Relaxed point defects in CdCuAgSiTe4 (I-4)

Each is one defect in a periodic cell, named by the atoms that it adds and removes. Nearby atoms may have rearranged, and its site needn't be the most stable one. Unless it was free, the lattice is the bulk crystal's, which may come from another functional.

Cd in place of one Te atom (Ag6Cd7Cu6Si6Te23, charge +2), relaxed in r2SCAN+rVV10:
48
Lattice="-9.4126 3.1375 -5.9337 -3.1375 9.4126 5.9337 3.1375 9.4126 -5.9337" pbc="T T T"
Ag -6.267 9.455 -8.912
Te -7.83 7.668 -7.454
Te -4.601 11.134 -7.432
Te -7.814 13.974 -7.441
Cu -6.413 12.288 -6.18
Cu -6.354 6.332 -5.891
Cu -6.307 18.796 -5.948
Cd -3.092 9.384 -5.815
Te -1.261 10.994 -4.465
Te -7.637 4.716 -4.422
Te -4.938 7.837 -4.406
Te 1.359 7.848 -4.45
Te -7.623 11.057 -4.373
Cd -4.992 13.842 -4.439
Te -7.635 17.251 -4.445
Si -6.252 3.142 -3.002
Ag -9.385 6.348 -2.986
Ag -3.129 6.273 -2.959
Ag -3.155 18.816 -2.964
Si -6.255 9.439 -2.946
Si 0.03 9.405 -2.936
Ag -2.975 12.452 -2.909
Ag -9.447 12.605 -2.919
Si -6.339 15.7 -2.917
Te -1.553 1.76 -1.531
Te -4.653 4.442 -1.511
Te -7.813 8.052 -1.454
Te -1.598 8.101 -1.498
Te -10.971 10.759 -1.513
Te -4.718 10.884 -1.515
Te -7.909 14.375 -1.454
Te -1.611 14.385 -1.539
Te -4.731 17.047 -1.512
Cu -3.056 3.131 -0.038
Cd -6.191 6.216 -0.048
Cd 0.01 6.339 -0.019
Cu -3.189 9.468 -0.024
Cd -12.531 12.544 -0.012
Cd -0.064 12.57 0.006
Cu -3.174 15.721 -0.011
Cd -6.326 12.604 0.062
Te -1.763 4.733 1.463
Te -4.517 7.864 1.482
Te -8.077 10.949 1.482
Te -1.803 10.976 1.501
Te -4.481 14.145 1.502
Si -3.13 6.293 2.928
Si -3.138 12.565 2.96

Cd in place of one Te atom (Ag6Cd7Cu6Si6Te23, charge -2), loosely relaxed in r2SCAN+rVV10:
48
Lattice="-9.4126 3.1375 -5.9337 -3.1375 9.4126 5.9337 3.1375 9.4126 -5.9337" pbc="T T T"
Ag -6.574 9.447 -9.042
Ag -6.2 15.838 -8.591
Te -4.651 11.025 -7.671
Te -7.918 7.678 -7.385
Te -7.468 13.93 -7.011
Cu -6.239 11.983 -6.055
Cd -3.131 9.329 -6.041
Cd -9.296 15.735 -5.902
Cu -6.21 18.718 -5.948
Cd -9.367 21.906 -5.904
Cu -6.443 6.337 -5.793
Cd -2.884 14.922 -5.316
Cd -5.431 14.033 -4.708
Te 1.204 7.934 -4.553
Te -1.482 11.003 -4.61
Te -4.978 7.91 -4.433
Te -7.72 4.729 -4.309
Te -7.685 10.949 -4.311
Te -7.694 17.382 -4.338
Ag -3.178 12.887 -3.439
Si -6.212 3.161 -2.995
Ag -3.044 6.474 -3.029
Si 0.098 9.717 -2.972
Si -6.425 15.601 -2.984
Ag -9.452 12.659 -2.896
Si -6.269 9.41 -2.841
Te -4.585 4.577 -1.66
Te -4.615 10.991 -1.678
Te -1.537 14.277 -1.578
Te -4.734 16.964 -1.584
Te -1.543 1.748 -1.506
Te -1.518 8.199 -1.524
Te -10.9 10.725 -1.488
Te -7.994 14.416 -1.332
Te -7.53 7.951 -1.193
Cu -3.158 3.156 -0.074
Cu -3.157 9.552 -0.095
Cu -3.121 15.64 -0.118
Cd -0.131 6.331 0.029
Cd -6.278 12.591 -0.045
Te -4.437 7.812 1.4
Te -8.031 10.977 1.45
Te -1.784 11.043 1.476
Te -4.476 14.158 1.475
Te -1.761 4.614 1.574
Si -3.097 6.301 2.948
Ag -6.239 9.35 2.93
Si -3.162 12.573 2.964

Cd in place of one Te atom (Ag6Cd7Cu6Si6Te23, charge -4), relaxed in r2SCAN+rVV10:
48
Lattice="-9.4126 3.1375 -5.9337 -3.1375 9.4126 5.9337 3.1375 9.4126 -5.9337" pbc="T T T"
Ag -6.803 9.614 -8.813
Ag -6.205 15.862 -8.542
Te -4.574 11.059 -7.698
Te -8.013 7.649 -7.288
Te -7.517 13.9 -7.047
Cd -3.075 9.297 -6.073
Cu -6.03 12.127 -6.039
Cd -9.268 15.762 -5.906
Cu -6.37 6.324 -5.819
Cu -6.339 18.589 -5.711
Cd -2.768 14.865 -5.283
Cd -5.423 14.359 -4.899
Te 1.192 7.961 -4.639
Te -1.493 11.054 -4.633
Te -4.989 8.005 -4.497
Te -7.586 11.073 -4.413
Te -7.676 4.779 -4.284
Te -7.975 17.458 -4.12
Ag -3.46 12.826 -3.582
Ag -3.102 6.518 -3.15
Si -6.136 3.193 -3.007
Si 0.074 9.729 -3.026
Ag -9.412 12.607 -2.97
Si -6.483 15.668 -3.043
Si -6.497 9.298 -2.736
Te -4.632 10.958 -1.758
Te -4.476 4.573 -1.66
Te -1.535 14.201 -1.662
Te -4.695 16.945 -1.656
Te -1.546 8.192 -1.606
Te -1.499 1.689 -1.514
Te -10.793 10.661 -1.45
Te -7.972 14.382 -1.37
Te -7.766 7.464 -0.576
Cu -3.16 9.575 -0.16
Cu -3.09 15.574 -0.179
Cu -3.056 3.136 -0.052
Cd -6.227 12.547 -0.128
Cd -12.387 12.472 0.043
Cd -0.09 6.503 0.09
Te -4.359 7.789 1.39
Te -8.026 10.972 1.41
Te -1.784 11.031 1.465
Te -4.476 14.149 1.458
Te -1.664 4.65 1.569
Ag -6.208 9.341 2.863
Si -3.046 6.283 2.974
Si -3.157 12.567 2.955

Cd in place of one Te atom (Ag6Cd7Cu6Si6Te23, charge +1, atomic moments summing to 0.6 μB), relaxed in r2SCAN+rVV10:
48
Lattice="-9.4126 3.1375 -5.9337 -3.1375 9.4126 5.9337 3.1375 9.4126 -5.9337" pbc="T T T"
Ag -6.251 9.417 -8.925
Te -7.851 7.679 -7.432
Te -4.604 11.127 -7.449
Te -7.823 13.974 -7.423
Cu -6.387 12.305 -6.17
Cu -6.311 18.789 -5.95
Cd -3.105 15.491 -5.947
Cu -6.391 6.34 -5.848
Cd -3.077 9.382 -5.846
Te -1.252 10.992 -4.466
Cd -4.968 13.903 -4.468
Te -7.664 4.708 -4.381
Te 1.369 7.839 -4.438
Te -4.943 7.865 -4.415
Te -7.62 11.08 -4.368
Te -7.613 17.222 -4.433
Si -6.24 3.132 -3.003
Ag -3.102 6.313 -2.997
Ag -3.144 18.803 -2.965
Ag -9.393 6.369 -2.942
Si -6.263 9.442 -2.943
Si 0.044 9.41 -2.944
Ag -2.977 12.472 -2.934
Ag -9.452 12.622 -2.906
Si -6.331 15.608 -2.907
Te -4.611 4.452 -1.573
Te -1.545 1.75 -1.529
Te -1.598 8.123 -1.499
Te -10.971 10.751 -1.519
Te -4.722 10.901 -1.528
Te -1.608 14.393 -1.548
Te -4.74 17.039 -1.514
Te -7.779 8.049 -1.425
Te -7.963 14.389 -1.392
Cu -3.057 3.141 -0.044
Cd 0.004 6.362 -0.009
Cu -3.208 9.48 -0.023
Cd -12.521 12.537 -0.007
Cd -6.346 12.612 0.045
Cd -0.056 12.596 0.014
Cu -3.169 15.732 -0.014
Te -4.539 7.833 1.437
Te -1.759 4.738 1.466
Te -8.075 10.937 1.475
Te -1.804 10.984 1.495
Te -4.472 14.137 1.484
Si -3.139 6.305 2.911
Si -3.138 12.567 2.963

Cd in place of one Te atom (Ag6Cd7Cu6Si6Te23, charge -1, atomic moments summing to 0.5 μB), relaxed in r2SCAN+rVV10:
48
Lattice="-9.4126 3.1375 -5.9337 -3.1375 9.4126 5.9337 3.1375 9.4126 -5.9337" pbc="T T T"
Ag -6.362 9.459 -8.942
Te -4.595 11.085 -7.519
Te -7.896 7.697 -7.406
Te -7.739 13.927 -7.346
Cu -6.372 12.188 -6.179
Cd -3.06 9.347 -5.921
Cd -9.375 15.736 -5.92
Cu -6.472 6.343 -5.783
Cd -2.862 14.809 -5.284
Te 1.324 7.867 -4.501
Te -1.324 11.02 -4.509
Cd -5.362 13.9 -4.53
Te -4.987 7.92 -4.442
Te -7.669 11.031 -4.36
Te -7.662 17.315 -4.398
Te -7.723 4.722 -4.288
Ag -3.091 12.816 -3.293
Si -6.213 3.14 -3
Ag -3.094 6.421 -3.044
Si 0.047 9.494 -2.996
Si -6.291 9.441 -2.886
Ag -9.453 12.666 -2.9
Si -6.433 15.578 -2.948
Ag -9.352 6.483 -2.733
Te -4.654 11.007 -1.679
Te -4.579 4.52 -1.638
Te -4.752 16.996 -1.572
Te -1.529 1.734 -1.538
Te -1.584 8.17 -1.517
Te -10.894 10.735 -1.497
Te -1.543 14.366 -1.55
Te -7.533 7.957 -1.25
Te -8.024 14.421 -1.31
Cu -3.066 3.157 -0.073
Cu -9.339 9.293 -0.056
Cu -3.228 9.554 -0.092
Cu -3.15 15.702 -0.074
Cd -0.074 6.359 0.015
Cd -12.474 12.528 0
Cd -6.311 12.597 -0.021
Te -4.501 7.794 1.358
Te -8.052 10.952 1.445
Te -1.755 4.696 1.539
Te -1.806 11.017 1.466
Te -4.481 14.156 1.471
Si -3.108 6.352 2.927
Ag -6.249 9.349 2.915
Si -3.147 12.584 2.953

Cd in place of one Te atom (Ag6Cd7Cu6Si6Te23, charge -3, atomic moments summing to 0.5 μB), relaxed in r2SCAN+rVV10:
48
Lattice="-9.4126 3.1375 -5.9337 -3.1375 9.4126 5.9337 3.1375 9.4126 -5.9337" pbc="T T T"
Ag -6.67 9.541 -8.94
Ag -6.192 15.863 -8.589
Te -4.603 11.024 -7.661
Te -7.951 7.665 -7.344
Te -7.418 13.974 -6.97
Cd -3.112 9.285 -6.019
Cu -6.166 12.013 -6.047
Cd -9.292 15.748 -5.902
Cu -6.235 18.651 -5.878
Cd -9.32 21.854 -5.888
Cu -6.421 6.318 -5.793
Cd -2.94 15.012 -5.368
Cd -5.448 14.132 -4.731
Te 1.174 7.933 -4.6
Te -1.492 11.01 -4.614
Te -4.997 7.928 -4.428
Te -7.683 11.013 -4.356
Te -7.708 4.722 -4.297
Te -7.818 17.448 -4.263
Ag -3.262 12.899 -3.53
Ag -3.088 6.464 -3.053
Si -6.175 3.162 -2.993
Si 0.108 9.733 -2.989
Si -6.472 15.658 -3.016
Ag -9.449 12.652 -2.922
Si -6.358 9.381 -2.779
Te -4.602 10.994 -1.723
Te -4.546 4.543 -1.621
Te -1.538 8.199 -1.579
Te -1.546 14.222 -1.634
Te -4.724 16.946 -1.614
Te -1.504 1.705 -1.505
Te -10.847 10.69 -1.48
Te -7.988 14.411 -1.35
Te -7.556 7.783 -1.003
Cu -3.109 15.583 -0.156
Cu -3.093 3.108 -0.053
Cu -3.153 9.567 -0.131
Cd -6.25 12.577 -0.092
Cd -0.132 6.403 0.036
Te -4.389 7.822 1.394
Te -8.015 10.974 1.432
Te -1.782 11.044 1.472
Te -4.486 14.154 1.477
Te -1.721 4.624 1.568
Ag -6.226 9.343 2.911
Si -3.081 6.29 2.953
Si -3.159 12.571 2.96

Cd in place of one Si atom (Ag6Cd7Cu6Si5Te24, charge -2), relaxed in r2SCAN+rVV10:
48
Lattice="-9.4126 3.1375 -5.9337 -3.1375 9.4126 5.9337 3.1375 9.4126 -5.9337" pbc="T T T"
Cd -6.267 12.546 -11.841
Ag -6.227 9.314 -8.885
Si -3.129 12.487 -8.899
Ag -6.364 15.725 -8.784
Te -4.656 11.093 -7.45
Te -7.832 7.611 -7.394
Te -7.863 13.875 -7.341
Cu -6.222 12.458 -6.007
Cd -3.152 15.609 -5.99
Cd -3.044 9.4 -5.891
Cu -6.382 6.196 -5.833
Te -4.816 13.974 -4.582
Te -7.715 17.368 -4.614
Te -4.959 7.842 -4.476
Te -7.615 10.992 -4.451
Te -1.306 11.023 -4.38
Te -7.712 4.685 -4.287
Te 1.444 7.846 -4.315
Ag -3.104 6.301 -3.055
Si -6.281 9.405 -2.98
Si 0.032 9.429 -2.955
Ag -3.179 12.505 -2.986
Ag -9.401 12.599 -3.029
Si -0.063 15.705 -2.998
Cd -6.263 15.684 -2.949
Te -4.646 4.481 -1.588
Te -11.031 10.855 -1.626
Te -1.659 14.366 -1.564
Te -1.541 1.798 -1.492
Te -7.856 8.096 -1.48
Te -1.581 8.068 -1.52
Te -4.736 10.776 -1.485
Te -8.001 14.224 -1.355
Te -4.538 17.145 -1.349
Cu -9.5 9.515 -0.117
Cd -0.039 12.655 -0.052
Cu -3.139 3.153 -0.013
Cd -0.001 6.287 -0.004
Cu -3.158 9.417 -0.018
Cd -6.347 12.552 0.038
Cu -3.031 15.746 0.097
Te -4.528 7.84 1.431
Te -1.793 11.011 1.444
Te -1.799 4.721 1.501
Te -8.079 10.898 1.511
Te -4.438 14.114 1.461
Ag -6.218 9.415 3.011
Si -3.118 12.557 2.961

Cd in place of one Si atom (Ag6Cd7Cu6Si5Te24, charge -1, atomic moments summing to 0.7 μB), relaxed in r2SCAN+rVV10:
48
Lattice="-9.4126 3.1375 -5.9337 -3.1375 9.4126 5.9337 3.1375 9.4126 -5.9337" pbc="T T T"
Cd -6.262 12.55 -11.843
Ag -6.235 9.321 -8.896
Si -3.127 12.494 -8.885
Ag -6.359 15.724 -8.799
Te -7.816 7.614 -7.392
Te -4.657 11.08 -7.447
Te -7.855 13.876 -7.352
Cu -6.225 12.452 -6.009
Cd -3.145 15.622 -5.993
Cd -9.413 9.426 -5.93
Cd -3.05 9.394 -5.859
Cu -6.384 6.19 -5.825
Te -4.837 13.99 -4.598
Te -7.705 17.365 -4.618
Te -4.962 7.836 -4.467
Te -7.62 10.997 -4.447
Te -1.301 11.023 -4.383
Te -7.71 4.681 -4.287
Te 1.433 7.848 -4.334
Ag -3.107 6.291 -3.056
Si -6.279 9.414 -2.978
Ag -3.183 12.516 -3.006
Ag -9.409 12.596 -3.029
Si -0.058 15.704 -3.005
Si 0.022 9.423 -2.939
Cd -6.259 15.686 -2.908
Te -4.64 4.481 -1.575
Te -11.028 10.849 -1.621
Te -1.662 14.361 -1.569
Te -1.537 1.796 -1.497
Te -7.857 8.097 -1.49
Te -1.591 8.059 -1.519
Te -4.732 10.795 -1.491
Te -8.011 14.221 -1.356
Te -4.519 17.167 -1.352
Cu -9.497 9.507 -0.116
Cu -3.131 3.143 -0.017
Cu -3.16 9.425 -0.027
Cd -6.352 12.547 0.049
Cd -0.042 12.637 -0.041
Cu -3.03 15.731 0.088
Te -4.524 7.852 1.43
Te -1.796 11.003 1.447
Te -1.799 4.716 1.497
Te -8.088 10.9 1.513
Te -4.441 14.111 1.46
Ag -6.217 9.429 2.988
Si -3.11 12.559 2.969

Si in place of one Te atom (Ag6Cd6Cu6Si7Te23, charge -1, atomic moments summing to 0.5 μB), relaxed in r2SCAN+rVV10:
48
Lattice="-9.4126 3.1375 -5.9337 -3.1375 9.4126 5.9337 3.1375 9.4126 -5.9337" pbc="T T T"
Ag -6.232 9.409 -8.913
Ag -6.254 15.714 -8.815
Te -7.848 7.647 -7.448
Te -4.719 11.224 -7.419
Te -7.789 13.876 -7.352
Cd -3.112 9.413 -5.973
Cu -0.035 12.558 -5.953
Cd -9.392 3.143 -5.931
Cu -6.303 6.287 -5.932
Cu -6.184 12.618 -5.769
Cd -3.274 15.463 -5.566
Te 1.359 7.829 -4.456
Te -4.923 7.854 -4.454
Si -5.07 14.078 -4.454
Te -7.626 4.72 -4.406
Te -7.633 10.961 -4.428
Te -1.356 10.995 -4.414
Te -7.583 17.228 -4.435
Ag -3.319 12.74 -3.228
Si -6.187 15.54 -3.065
Ag -3.145 6.283 -2.964
Si -6.285 9.387 -2.954
Si 0.04 9.428 -2.966
Ag -9.397 12.572 -2.965
Si -6.253 3.145 -2.948
Te -4.691 10.85 -1.592
Te -1.609 14.331 -1.589
Te -1.574 1.786 -1.506
Te -4.729 4.548 -1.47
Te -1.562 8.075 -1.517
Te -10.954 10.759 -1.504
Te -7.861 14.363 -1.497
Te -4.718 17.026 -1.539
Te -7.739 8.002 -1.399
Cu -3.149 9.477 -0.072
Cd -0.021 6.271 0.014
Cu -9.394 9.377 -0.026
Cd -6.304 12.563 -0.02
Cd 0.015 12.603 -0.03
Cu -3.142 15.69 -0.044
Te -4.454 7.849 1.419
Te -1.781 4.674 1.519
Te -8.061 10.967 1.501
Te -1.78 10.997 1.468
Te -4.488 14.131 1.486
Si -3.131 6.302 2.936
Ag -6.239 9.372 2.95
Si -3.141 12.553 2.948

Si in place of one Ag atom (Ag5Cd6Cu6Si7Te24, charge +3), relaxed in r2SCAN+rVV10:
48
Lattice="-9.4126 3.1375 -5.9337 -3.1375 9.4126 5.9337 3.1375 9.4126 -5.9337" pbc="T T T"
Ag -6.252 9.432 -8.887
Si -3.124 12.538 -8.778
Te -7.811 7.611 -7.49
Te -7.764 14.036 -7.459
Te -4.729 11.2 -7.382
Cd -9.331 9.41 -6.036
Cu -6.327 6.29 -5.913
Cd -3.109 9.4 -5.946
Cu -6.272 12.612 -5.946
Cd -9.44 15.777 -5.855
Cu -6.295 18.799 -5.941
Cd -3.153 15.578 -5.814
Te -4.899 7.806 -4.457
Te 1.374 7.815 -4.454
Te -7.663 11.019 -4.474
Te -7.711 4.772 -4.38
Te -1.363 11.017 -4.436
Te -7.614 17.279 -4.399
Te -4.967 14.075 -4.334
Si -6.284 9.403 -3.101
Si 0.027 9.427 -3.074
Si -9.391 6.266 -2.967
Ag -9.424 12.581 -2.969
Ag -3.067 6.323 -2.937
Ag -3.196 12.463 -2.914
Si -6.321 15.687 -2.916
Si 0.004 15.659 -2.859
Te -1.589 1.779 -1.606
Te -4.643 4.531 -1.464
Te -7.92 7.957 -1.542
Te -1.492 8.146 -1.482
Te -4.822 10.665 -1.462
Te -10.947 10.787 -1.479
Te -7.893 14.316 -1.453
Te -1.621 14.305 -1.494
Te -4.691 17.063 -1.537
Cd -0.09 18.826 -0.076
Cu -3.074 3.098 -0.001
Cu -3.171 9.393 -0.019
Cd -6.26 12.587 0.025
Cu -3.164 15.71 -0.029
Te -1.787 10.945 1.448
Te -1.652 4.604 1.543
Te -4.405 7.761 1.492
Te -8.133 11.047 1.488
Te -4.474 14.157 1.493
Ag -6.286 9.394 2.894
Si -3.113 12.552 2.901

Si in place of one Ag atom (Ag5Cd6Cu6Si7Te24, charge +2, atomic moments summing to 0.6 μB), relaxed in r2SCAN+rVV10:
48
Lattice="-9.4126 3.1375 -5.9337 -3.1375 9.4126 5.9337 3.1375 9.4126 -5.9337" pbc="T T T"
Ag -6.275 9.42 -8.864
Si -3.05 12.452 -8.829
Te -7.74 14.039 -7.47
Te -7.825 7.604 -7.432
Te -4.699 11.18 -7.399
Cd -9.378 9.412 -5.991
Cu -6.238 12.612 -5.958
Cu -6.309 18.78 -5.969
Cu -6.304 6.259 -5.9
Cd -3.125 9.397 -5.912
Cd -3.16 15.587 -5.886
Cd -9.433 15.774 -5.893
Te -7.64 11.017 -4.488
Te -7.578 4.659 -4.355
Te -4.91 7.801 -4.433
Te 1.375 7.825 -4.44
Te -1.349 11.009 -4.428
Te -4.947 14.098 -4.355
Te -7.626 17.278 -4.396
Si -9.405 6.269 -3.139
Si -6.304 9.394 -3.074
Si 0.043 9.438 -3.037
Ag -9.422 12.568 -2.99
Ag -3.082 6.306 -2.933
Ag -3.171 12.488 -2.926
Si -6.309 15.692 -2.921
Si -0.079 15.748 -2.903
Te -7.948 7.938 -1.574
Te -1.563 1.783 -1.522
Te -4.645 4.49 -1.479
Te -1.506 8.14 -1.487
Te -4.798 10.689 -1.494
Te -10.975 10.795 -1.498
Te -7.884 14.312 -1.476
Te -1.633 14.341 -1.489
Te -4.706 17.056 -1.499
Cd -0.023 0.011 -0.011
Cu -3.087 3.129 0.027
Cu -3.168 9.408 -0.024
Cd -6.259 12.577 0.015
Cu -3.171 15.711 0.009
Te -4.514 7.846 1.466
Te -8.049 10.94 1.46
Te -1.789 10.965 1.452
Te -4.481 14.136 1.517
Te -1.801 4.751 1.551
Si -3.12 12.543 2.943
Ag -6.273 9.405 2.959

Si in place of one Cu atom (Ag6Cd6Cu5Si7Te24, charge +3), relaxed in r2SCAN+rVV10:
48
Lattice="-9.4126 3.1375 -5.9337 -3.1375 9.4126 5.9337 3.1375 9.4126 -5.9337" pbc="T T T"
Ag -6.32 9.385 -8.914
Te -7.832 7.611 -7.443
Te -4.708 11.139 -7.413
Te -7.827 13.929 -7.44
Cu -6.306 6.284 -5.927
Si -6.276 12.55 -5.93
Cd -3.03 9.319 -5.79
Te -7.671 4.736 -4.451
Te 1.391 7.783 -4.512
Te -4.929 7.813 -4.425
Te -7.682 10.993 -4.43
Te -1.25 10.98 -4.401
Te -4.879 14.137 -4.447
Te -7.622 17.286 -4.431
Si -6.272 3.244 -2.995
Ag -3.126 6.25 -2.961
Ag -9.353 6.324 -2.952
Si 0.01 9.263 -3.017
Ag -3.104 12.493 -2.98
Si -6.172 9.419 -2.935
Ag -9.458 12.6 -2.947
Si -6.389 15.692 -2.91
Te -1.59 14.32 -1.553
Te -1.572 1.775 -1.527
Te -4.67 4.464 -1.475
Te -1.614 8.078 -1.499
Te -7.865 8.163 -1.517
Te -10.97 10.755 -1.538
Te -4.699 10.835 -1.466
Te -4.696 17.01 -1.548
Te -7.888 14.299 -1.445
Cd -6.196 6.368 -0.159
Cd -0.091 6.202 -0.13
Cu -3.084 3.121 -0.004
Cu -3.182 9.427 0
Cu -9.441 9.457 0.009
Cu -3.155 15.652 -0.04
Cd -6.303 12.547 0.102
Cd -0.086 12.638 0.108
Te -1.768 4.675 1.515
Te -4.504 7.855 1.497
Te -1.808 10.961 1.486
Te -4.48 14.133 1.505
Te -8.132 10.972 1.567
Si -3.141 6.27 2.931
Ag -6.275 9.423 2.969
Si -3.147 12.544 2.953
Cd -3.124 9.415 5.862

Si in place of one Cd atom (Ag6Cd5Cu6Si7Te24, charge +2), relaxed in r2SCAN+rVV10:
48
Lattice="-9.4126 3.1375 -5.9337 -3.1375 9.4126 5.9337 3.1375 9.4126 -5.9337" pbc="T T T"
Ag -6.24 9.435 -8.935
Si -3.136 12.452 -8.896
Te -7.817 7.674 -7.457
Te -4.729 11.178 -7.399
Te -7.801 13.926 -7.438
Cu -6.352 6.237 -5.972
Cd -3.194 9.333 -5.905
Cu -6.297 12.546 -5.915
Cu -0.002 12.523 -5.914
Cd -9.378 15.695 -5.923
Cd -3.173 15.695 -5.943
Te -7.735 4.59 -4.549
Te 1.48 7.938 -4.545
Te -1.391 10.975 -4.458
Te -5.013 7.77 -4.42
Te -7.662 11.003 -4.411
Te -4.928 14.106 -4.436
Te -7.605 17.264 -4.425
Ag -9.42 6.263 -3.027
Ag -3.148 6.275 -2.98
Si -6.322 9.395 -2.973
Si 0.022 9.499 -2.986
Ag -3.168 12.534 -2.968
Si -6.26 15.681 -2.965
Si -0.091 15.699 -2.982
Ag -9.411 12.568 -2.921
Ag -3.087 18.806 -2.903
Te -1.521 8.052 -1.584
Te -4.711 4.472 -1.534
Te -7.932 8.061 -1.52
Te -4.713 10.728 -1.519
Te -7.831 14.339 -1.483
Te -1.583 14.3 -1.504
Te -4.696 17.034 -1.472
Te -1.448 1.689 -1.369
Te -11.072 10.882 -1.396
Cu -3.107 9.391 -0.068
Cd -0.002 6.3 -0.003
Cu -9.422 9.47 0.029
Si -12.544 12.535 -0.007
Cd -6.21 12.575 -0.025
Cu -3.081 15.707 -0.004
Te -1.808 4.752 1.502
Te -4.493 7.882 1.456
Te -1.757 10.939 1.462
Te -7.979 10.967 1.514
Te -4.428 14.127 1.535
Si -3.035 12.536 2.941

Si in place of one Cd atom (Ag6Cd5Cu6Si7Te24, charge +1, atomic moments summing to 0.7 μB), relaxed in r2SCAN+rVV10:
48
Lattice="-9.4126 3.1375 -5.9337 -3.1375 9.4126 5.9337 3.1375 9.4126 -5.9337" pbc="T T T"
Ag -6.238 9.428 -8.909
Si -3.132 12.494 -8.897
Te -7.823 7.65 -7.453
Te -4.712 11.191 -7.403
Te -7.822 13.91 -7.439
Cu -6.325 6.244 -5.95
Cd -3.17 9.358 -5.913
Cu -6.297 12.547 -5.922
Cu -0.029 12.549 -5.926
Cd -9.396 15.683 -5.927
Cd -3.158 15.696 -5.935
Te -7.685 4.598 -4.522
Te 1.428 7.892 -4.477
Te -4.979 7.8 -4.427
Te -7.651 10.995 -4.419
Te -1.372 10.972 -4.448
Te -4.928 14.107 -4.436
Te -7.612 17.258 -4.431
Ag -9.399 6.24 -3.017
Ag -3.138 6.277 -2.978
Si -6.306 9.4 -2.971
Si 0.008 9.446 -2.977
Ag -3.154 12.537 -2.966
Si -6.264 15.683 -2.967
Si -0.025 15.681 -2.974
Ag -9.425 12.565 -2.936
Te -1.528 1.797 -1.454
Te -4.713 4.496 -1.523
Te -7.897 8.049 -1.516
Te -1.553 8.053 -1.536
Te -4.711 10.74 -1.507
Te -7.838 14.337 -1.493
Te -1.569 14.313 -1.509
Te -4.69 17.042 -1.492
Te -11.003 10.802 -1.436
Cd 0.003 6.281 -0.007
Cu -9.398 9.441 0.028
Cu -3.133 9.389 -0.031
Cd -6.239 12.566 -0.012
Cu -3.079 15.72 -0.014
Te -1.788 4.707 1.495
Te -4.483 7.854 1.493
Te -8.004 10.971 1.514
Te -1.79 10.961 1.479
Te -4.452 14.156 1.486
Si -3.103 12.568 2.934
Ag -6.228 9.413 3.013
Si -3.154 9.394 5.885
